Relaxed structures: amorphous Hf45Y31La24 oxide

A learned potential made each cell by melting and quenching, and DFT then relaxed it at 0 K.

A cell of the glass, with its volume free (Hf16La9O62Y11), relaxed in r2SCAN+rVV10:
98
Lattice="11.0151 0 0 0 11.0151 0 0 0 11.0151" pbc="T T T"
Hf 10.332 3.799 0.051
La 0.846 6.934 0.203
O 10.857 10.594 0.196
O 3.785 0.493 0.309
Y 1.37 1.243 0.367
O 9.664 5.822 0.491
La 8.248 0.389 0.69
La 5.221 5.962 0.802
O 4.853 8.426 0.891
O 8.983 2.704 1.219
O 6.128 1.682 1.314
O 9.88 8.348 1.405
O 2.827 6.243 1.526
O 1.737 8.863 1.479
O 0.525 3.098 1.676
Y 2.502 4.061 1.73
O 7.297 7.505 1.684
Hf 7.123 3.445 1.855
Hf 4.764 0.401 2.113
Hf 0.028 9.866 2.212
O 6.576 10.359 2.266
O 0.906 0.661 2.508
O 3.276 1.889 2.512
O 5.172 4.178 2.461
Hf 5.851 8.521 2.705
O 9.374 11.006 2.743
O 7.871 4.928 2.827
O 0.704 6.608 3.044
La 9.221 6.638 2.984
Hf 2.678 7.72 2.959
O 3.835 9.683 3.041
Y 10.147 2.207 3.243
O 4.623 7.017 3.201
O 7.828 2.437 3.669
O 5.19 0.888 4.06
Y 4.5 2.903 4.063
O 0.835 9.531 4.111
O 10.187 4.523 4.211
La 2.419 0.261 4.338
La 7.552 0.193 4.395
O 2.399 4.101 4.478
O 7.105 6.427 4.661
Hf 0.846 5.606 4.793
O 6.079 9.083 4.816
O 2.561 6.945 4.854
Y 8.002 4.261 5.103
O 9.765 1.089 5.322
O 8.913 8.778 5.265
La 4.743 5.96 5.358
O 5.846 3.767 5.539
Y 10.509 10.098 5.854
O 3.829 2.141 6.135
O 0.269 6.886 6.189
Hf 7.742 7.434 6.181
O 1.336 1.409 6.437
O 3.338 10.36 6.406
Hf 2.198 3.4 6.484
Hf 5.207 9.693 6.518
O 6.491 0.338 6.653
O 0.354 4.167 6.668
O 8.726 5.821 6.772
O 4.5 7.792 6.775
Hf 5.767 2.331 7.071
O 7.797 2.97 7.126
O 3.167 5.032 7.143
O 6.29 6.117 7.345
La 2.223 7.762 7.309
O 0.867 9.601 7.405
O 6.904 8.738 7.528
La 10.09 2.238 7.718
Hf 2.768 0.775 7.825
Y 10.502 5.888 7.994
O 9.689 10.828 8.129
O 4.636 1.089 8.419
O 2.393 2.821 8.478
O 5.423 3.596 8.543
Y 7.562 10.61 8.542
Hf 5.548 7.438 8.645
Y 7.338 4.642 8.804
O 4.72 9.32 8.802
O 1.446 6.086 8.852
O 9.526 4.258 9.159
Hf 2.863 4.699 9.273
Hf 0.123 9.766 9.291
O 1.83 0.099 9.447
O 10.069 7.894 9.475
O 4.134 6.364 9.596
O 7.23 1.31 9.725
O 1.7 8.534 9.705
O 7.028 6.732 9.903
O 10.831 2.134 10.06
Y 5.233 2.218 10.315
O 7.937 9.5 10.391
Y 3.45 9.458 10.612
O 1.278 4.56 10.799
O 3.763 3.841 10.941
Hf 8.531 7.683 10.943
O 6.712 4.116 10.993

A cell of the glass, with its volume free (Hf17La9O64Y11), relaxed in r2SCAN+rVV10:
101
Lattice="11.0888 0 0 0 11.0888 0 0 0 11.0888" pbc="T T T"
La 4.739 0.254 0.049
O 6.298 7.216 0.003
O 11.073 4.528 0.325
O 3.349 7.391 0.264
O 8.367 2.836 0.543
Y 9.257 0.794 0.703
O 0.619 7.226 0.695
O 0.381 9.934 0.659
O 4.993 2.686 0.885
Hf 4.619 4.79 0.919
O 6.703 4.757 0.89
O 2.752 1.289 0.951
O 2.714 4.122 1.024
O 2.982 9.767 1.001
O 0.271 1.594 1.23
Hf 9.132 4.57 1.306
O 6.755 0.796 1.449
O 9.007 6.612 1.449
O 8.551 9.879 1.491
Hf 1.541 10.988 1.969
Hf 6.789 2.762 2.069
Y 1.195 5.417 2.12
Hf 3.675 8.124 2.172
O 4.761 6.317 2.318
La 10.266 8.547 2.4
Hf 3.346 2.513 2.523
O 10.586 4.138 2.84
La 6.985 6.564 2.796
O 5.219 9.213 2.83
O 9.008 1.676 2.9
O 4.935 3.831 3.007
O 7.96 4.398 2.976
Hf 10.905 2.15 3.101
Y 7.14 10.607 3.245
O 10.944 10.913 3.181
O 2.544 6.769 3.272
O 2.215 9.374 3.331
O 4.331 1.071 3.533
O 1.8 1.349 3.539
O 2.276 3.884 3.614
O 8.106 8.42 3.734
O 0.159 6.676 3.75
O 6.804 2.081 4.038
Y 3.918 5.249 4.466
Hf 1.582 7.921 4.768
Y 3.883 10.175 4.774
O 10.768 8.831 4.89
O 3.751 7.852 5.129
O 8.674 10.835 5.057
O 10.809 2.233 5.158
O 5.923 10.85 5.24
Hf 5.285 1.757 5.273
La 10.702 5.165 5.33
Y 8.553 2.041 5.393
O 5.909 6.135 5.379
Y 0.047 10.919 5.391
Hf 8.759 8.818 5.558
La 2.034 2.55 5.999
O 4.389 3.465 6.001
O 2.017 4.817 6.02
O 1.902 9.696 6.114
O 3.592 0.797 6.236
O 8.853 4.08 6.338
O 9.328 6.953 6.355
O 1.122 6.948 6.474
O 6.993 8.544 6.499
Hf 5.088 7.672 6.589
Y 7.519 5.761 6.799
O 6.378 1.829 6.995
O 9.776 9.85 7.169
O 4.506 9.509 7.25
O 9.21 1.369 7.429
O 1.074 0.841 7.453
La 6.728 10.7 7.596
Y 10.998 8.163 7.748
O 3.813 6.678 7.822
Hf 2.078 5.625 7.875
Hf 2.786 10.694 7.88
Y 4.844 3.183 8.26
O 6.95 4.207 8.439
O 6.394 6.861 8.422
O 2.669 3.773 8.467
O 0.081 4.986 8.514
Hf 10.391 0.198 8.586
La 9.215 3.358 8.696
O 3.918 1.142 8.994
O 0.825 9.837 8.986
O 1.36 7.113 9.267
O 9.739 7.705 9.465
O 3.233 9.57 9.545
Y 4.704 7.926 9.672
O 10.626 1.807 9.789
O 6.048 9.795 9.768
O 8.835 10.835 9.799
O 4.851 4.849 10.01
Hf 6.794 5.53 10.013
O 8.829 5.244 10.232
Hf 10.779 6.174 10.215
La 1.552 2.731 10.47
La 8.02 8.78 10.633
Hf 1.687 8.758 10.671

A cell of the glass, with its volume free (Hf16La8O62Y12), relaxed in r2SCAN+rVV10:
98
Lattice="11.0747 0 0 0 11.0747 0 0 0 11.0747" pbc="T T T"
O 8.232 2.735 0.122
O 0.226 7.22 0.512
O 5.496 2.366 0.742
Hf 3.498 2.275 0.75
O 6.771 4.921 0.771
Y 10.905 9.466 0.824
Y 2.389 7.41 0.938
O 3.525 0.085 0.97
O 1.493 3.074 1.012
O 4.528 6.822 1.196
Y 6.899 7.257 1.186
La 10.363 1.948 1.289
Hf 9.946 6.16 1.431
O 3.754 4.162 1.718
O 9.131 8.07 1.714
Y 5.755 11.046 1.791
Hf 6.942 3.245 2.071
O 1.726 9.159 2.092
O 0.071 4.895 2.402
O 10.141 10.945 2.421
O 6.761 9.301 2.547
O 2.961 1.854 2.814
O 8.782 2.89 2.822
O 2.364 6.099 2.795
Hf 2.565 10.834 2.816
Hf 4.446 5.646 3.016
O 8.657 5.588 2.962
O 6.257 1.597 3.067
Hf 1.872 3.915 3.067
O 6.128 6.858 3.192
O 0.29 2.548 3.4
Y 8.846 9.36 3.434
O 4.251 10.206 3.472
O 6.137 4.362 3.595
Hf 9.946 4.143 3.964
O 3.494 4.248 4.433
Hf 7.411 5.993 4.544
O 10.578 8.249 4.53
Y 5.599 8.69 4.471
O 1.479 10.949 4.466
O 0.743 4.786 4.741
Y 10.592 0.982 4.786
O 4.143 6.819 4.794
La 1.5 7.198 4.789
La 4.774 2.066 4.878
O 7.764 7.928 4.99
O 8.737 10.882 5.081
O 9.002 5.196 5.519
O 9.758 2.838 5.655
O 5.912 10.574 5.652
O 6.723 2.23 6.064
Hf 4.064 5.294 6.308
O 6.341 5.476 6.288
Hf 1.831 10.89 6.435
O 1.214 1.856 6.486
Y 9.6 8.6 6.478
Hf 7.489 0.422 6.554
O 2.884 9.088 6.563
O 3.712 0.656 6.707
O 10.956 10.487 6.661
O 2.217 5.889 6.772
La 0.286 4.164 6.923
O 4.129 3.442 6.968
Y 7.992 3.723 6.984
O 5.806 8.328 7.096
Hf 4.7 10.019 7.334
O 0.273 7.596 7.616
O 8.595 10.173 7.693
Hf 6.48 6.696 8.012
O 8.392 1.755 8.128
O 8.393 7.414 8.102
Y 2.839 2.221 8.204
O 4.435 6.201 8.17
O 6.186 11.059 8.229
Y 2.497 7.608 8.37
O 1.725 0.144 8.514
O 9.494 4.718 8.492
La 10.392 0.376 8.707
O 6.795 4.516 8.944
O 0.881 3.132 8.975
O 3.957 9.431 9.118
Y 10.231 7.206 9.402
La 7.425 9.386 9.506
La 6.39 1.755 9.702
O 3.878 1.188 9.871
O 6.256 7.297 9.985
O 9.798 9.34 9.976
O 2.208 6.038 10.132
O 3.225 3.546 10.159
Hf 8.416 4.508 10.232
Hf 2.61 10.596 10.198
O 1.749 8.779 10.283
Hf 1.291 4.274 10.492
La 4.773 5.256 10.459
O 8.659 6.409 10.893
O 0.719 0.293 11.031
O 10.391 4.566 11.044
O 6.917 11.013 11.017

A cell of the glass, with its volume free (Hf17La9O64Y11), relaxed in r2SCAN+rVV10:
101
Lattice="11.2358 0 0 0 11.2358 0 0 0 11.2358" pbc="T T T"
O 1.874 4.287 0.015
O 8.33 6.927 0.004
O 10.688 5.697 0.135
Hf 4.816 10.574 0.246
La 10.925 8.257 0.267
O 6.308 8.74 0.329
Hf 7.867 10.067 0.409
O 8.899 0.618 0.54
Y 2.743 2.407 0.633
O 8.214 3.871 0.564
O 3.591 9.106 0.838
O 0.511 10.456 0.802
O 10.904 2.318 0.861
La 3.439 6.541 0.932
Hf 6.105 4.048 1.015
O 6.052 6.063 1.021
O 4.16 3.874 1.543
Y 0.261 4.345 1.622
O 6.348 11.105 1.586
O 9.007 9.008 1.702
O 3.836 0.545 1.824
Y 8.847 2.194 2.057
O 6.653 2.539 2.326
Y 7.865 7.018 2.25
O 1.744 5.742 2.472
O 0.641 8.392 2.531
La 2.321 10.124 2.578
O 1.687 2.76 2.682
Hf 5.375 1.131 3.027
O 10.143 6.169 3.095
O 10.237 3.456 3.261
O 7.672 5.186 3.422
Y 3.096 4.243 3.538
O 4.786 5.685 3.714
La 9.935 9.846 3.697
O 9.37 0.918 3.813
Hf 0.659 6.872 3.876
O 4.06 9.03 3.998
O 4.803 2.815 4.147
O 7.998 8.268 4.14
O 0.739 11.086 4.123
Y 0.3 1.993 4.315
O 6.289 0.221 4.554
Hf 9.463 4.79 4.564
O 3.597 0.591 4.681
Hf 6.109 4.503 4.701
O 2.409 6.306 4.873
O 0.031 8.368 5.181
O 7.854 3.642 5.363
Y 4.287 7.197 5.353
Hf 4.715 10.311 5.383
O 2.269 3.335 5.5
O 0.089 5.537 5.467
La 8.113 1.328 5.88
O 6.236 6.204 5.904
Hf 7.553 7.742 5.945
O 10.187 3.116 6.036
Hf 3.84 2.163 6.131
O 8.894 6.162 6.075
O 5.099 3.754 6.332
O 6.122 9.152 6.327
La 1.27 10.158 6.273
O 10.255 0.155 6.598
Hf 1.932 5.197 6.594
O 3.407 9.078 6.605
O 2.078 0.976 7.143
Y 10.605 7.28 7.103
O 4.802 0.328 7.166
O 8.808 8.642 7.214
O 3.74 5.916 7.25
Y 8.527 4.459 7.509
O 1.352 6.723 7.811
O 7.697 11.162 7.823
La 0.069 2.18 7.916
O 7.116 2.867 7.866
O 1.338 4.043 8.107
O 0.117 9.272 8.127
O 3.87 2.592 8.222
Hf 9.576 10.252 8.226
Hf 5.963 10.178 8.28
Y 5.192 4.363 8.473
O 10.036 5.955 8.771
La 3.268 7.873 8.757
O 5.961 8.257 8.806
Hf 3.237 0.839 8.921
O 7.264 5.529 9.157
O 9.991 0.771 9.266
O 9.46 3.474 9.26
O 4.07 10.192 9.346
Y 0.9 5.451 9.688
La 7.633 1.889 9.781
O 1.485 1.235 10
O 4.548 6.248 10.042
O 6.531 10.903 10.139
O 9.258 9.593 10.203
Hf 6.423 7.064 10.35
Hf 9.003 5.19 10.418
O 5.836 3.404 10.452
O 1.795 7.273 10.611
O 4.158 1.158 10.662
Hf 10.934 0.694 11.048

A cell of the glass, with its volume free (Hf16La9O62Y11), relaxed in r2SCAN+rVV10:
98
Lattice="11.0389 0 0 0 11.0389 0 0 0 11.0389" pbc="T T T"
Hf 3.879 1.282 0.342
O 7.594 4.786 0.379
O 0.539 7.983 0.516
O 8.039 2.205 0.613
O 10.703 2.197 0.618
O 10.628 5.307 0.562
O 8.812 7.618 0.622
O 4.785 10.591 0.958
O 3.822 7.674 1.236
O 6.433 8.647 1.209
O 5.308 5.238 1.343
Hf 6.947 6.653 1.305
Hf 8.267 9.623 1.252
Y 1.069 9.938 1.473
O 10.022 10.68 1.469
O 2.238 5.451 1.598
O 2.568 2.256 1.656
Y 6.477 3.384 1.731
Y 0.901 3.721 1.832
Hf 9.317 1.554 2.198
O 4.982 1.77 2.285
O 9.708 3.641 2.305
Hf 4.718 9.183 2.346
O 7.767 0.096 2.559
Hf 3.845 6.071 2.639
La 10.383 7.095 2.6
O 2.854 9.767 2.692
O 7.98 5.982 2.965
O 5.599 7.237 3.063
O 8.404 8.515 3.213
O 7.546 2.553 3.453
Hf 3.308 2.27 3.603
O 0.299 9.045 3.574
Hf 6.28 0.92 3.766
O 10.253 1.212 3.93
O 3.917 4.354 3.9
O 1.486 3.315 3.979
O 5.415 10.084 4.038
O 2.794 7.003 4.054
La 8.993 4.394 4.461
O 10.966 5.957 4.502
O 2.333 0.805 4.58
Hf 6.993 7.282 4.564
La 9.439 10.102 4.618
O 4.938 1.948 4.858
La 2.357 9.371 4.855
Y 2.011 5.164 5.052
O 7.439 0.49 5.397
O 7.012 5.485 5.421
La 0.689 1.803 5.831
O 5.411 7.682 5.828
O 8.076 8.424 5.978
La 5.217 3.958 6.15
O 9.182 2.987 6.296
La 5.973 9.908 6.542
O 9.824 0.54 6.845
O 0.63 4.251 6.804
O 3.332 5.36 6.801
O 9.278 5.619 6.834
La 11.034 7.06 6.78
O 2.232 8.014 6.849
O 11.002 9.365 6.755
O 3.197 2.812 6.906
Hf 8.023 1.525 7.029
O 3.727 10.425 7.121
O 5.967 1.847 7.553
Y 4.075 7.203 7.635
O 1.698 0.782 7.903
Hf 9.883 4.04 7.907
La 7.484 6.728 7.937
Hf 3.788 1.246 7.997
Hf 9.608 9.972 8.14
O 7.756 10.882 8.155
O 5.955 4.942 8.251
O 5.925 8.462 8.303
Y 2.212 4.174 8.435
Y 1.886 9.642 8.352
O 9.473 7.98 8.684
O 8.587 2.624 8.901
O 0.848 6.492 9.1
O 0.18 3.453 9.351
O 9.181 5.285 9.428
O 3.33 8.403 9.48
O 10.942 10.395 9.467
O 4.837 0.378 9.601
O 2.944 2.317 9.657
O 3.603 5.403 9.704
Y 6.922 1.283 9.888
Y 0.808 1.361 9.923
Hf 5.461 4.891 10.174
Hf 10.254 6.865 10.273
Y 5.39 9.159 10.275
O 6.212 6.767 10.354
O 7.5 10.368 10.655
O 5.424 2.855 10.799
Y 2.396 6.881 10.845
O 2.205 0.076 11.025
Hf 9.337 3.777 10.977

A cell of the glass, with its volume free (Hf16La8O62Y12), relaxed in r2SCAN+rVV10:
98
Lattice="11.0642 0 0 0 11.0642 0 0 0 11.0642" pbc="T T T"
O 6.066 4.601 0.053
O 2.484 8.483 0.069
O 2.903 2.321 0.226
Hf 0.356 9.007 0.216
Hf 4.597 9.218 0.199
O 6.574 9.694 0.337
O 7.67 6.828 0.391
O 8.472 1.719 0.464
O 5.377 2.244 0.463
O 10.727 4.077 0.925
O 3.338 4.956 0.916
O 9.495 9.224 0.863
O 5.034 7.281 1.014
O 0.359 7.051 1.218
O 0.306 1.429 1.262
Y 4.152 0.984 1.794
Hf 9.754 2.579 1.823
Y 6.492 3.33 1.935
La 1.762 3.423 1.898
La 2.712 6.94 1.952
Hf 6.748 7.006 2.139
O 0.771 9.513 2.236
O 4.18 9.735 2.231
La 7.99 10.52 2.262
O 8.502 3.891 2.72
O 6.326 1.007 2.794
O 6.098 5.325 2.831
Hf 0.541 0.297 2.894
O 2.324 1.22 3.01
O 9.621 0.9 3.147
O 8.498 6.746 3.115
O 4.575 2.784 3.161
Y 10.517 7.776 3.159
O 6.585 8.684 3.303
O 11.046 3.013 3.621
O 1.234 6.799 4.04
O 9.217 9.308 4.025
O 2.423 4.268 4.122
O 3.984 7.241 4.063
Hf 4.685 9.213 4.11
Y 4.609 4.725 4.385
Hf 8.076 4.98 4.411
O 6.683 3.52 4.591
Hf 5.879 1.669 4.667
O 4.62 0.055 4.994
O 0.698 0.357 4.954
Y 0.387 4.777 4.972
Hf 7.947 8.081 4.971
Y 2.428 2.05 5.104
O 6.796 6.395 5.186
O 9.624 6.572 5.239
O 2.875 9.298 5.232
O 7.54 0.832 5.42
La 9.789 1.741 5.515
Hf 2.485 7.232 5.641
O 9.181 4.012 5.803
O 6.048 8.983 5.83
O 4.422 2.797 5.876
O 3.844 5.626 6.317
O 0.874 3.136 6.381
O 0.802 8.345 6.528
Hf 1.038 10.327 6.656
O 2.639 0.664 6.858
O 1.179 5.86 6.856
O 8.493 8.489 6.883
Hf 4.041 10.137 6.933
O 6.231 4.764 7.102
Y 5.769 6.959 7.096
O 3.837 8.024 7.107
Y 7.648 10.565 7.156
Y 10.242 7.112 7.349
O 10.436 0.047 7.353
Hf 4.449 3.969 7.521
O 5.583 10.872 7.929
O 8.241 1.755 8.164
La 7.984 3.968 8.154
Hf 0.908 4.102 8.246
O 2.408 9.805 8.237
O 10.053 5.108 8.537
O 2.823 3.398 8.689
O 5.421 2.882 8.936
O 7.24 6.76 8.854
La 2.608 7.361 9.013
O 0.234 2.457 9.135
O 4.43 5.491 9.156
O 8.222 10.448 9.267
La 2.249 0.967 9.463
Y 9.842 0.898 9.575
O 4.889 8.114 9.592
O 1.35 5.495 9.726
O 10.506 7.882 9.688
La 6.379 0.908 9.931
Y 8.304 8.548 10.166
O 0.467 10.656 10.202
Hf 5.891 6.404 10.301
Hf 4.221 3.718 10.565
Y 10.54 5.764 10.716
O 4.137 11.046 10.697
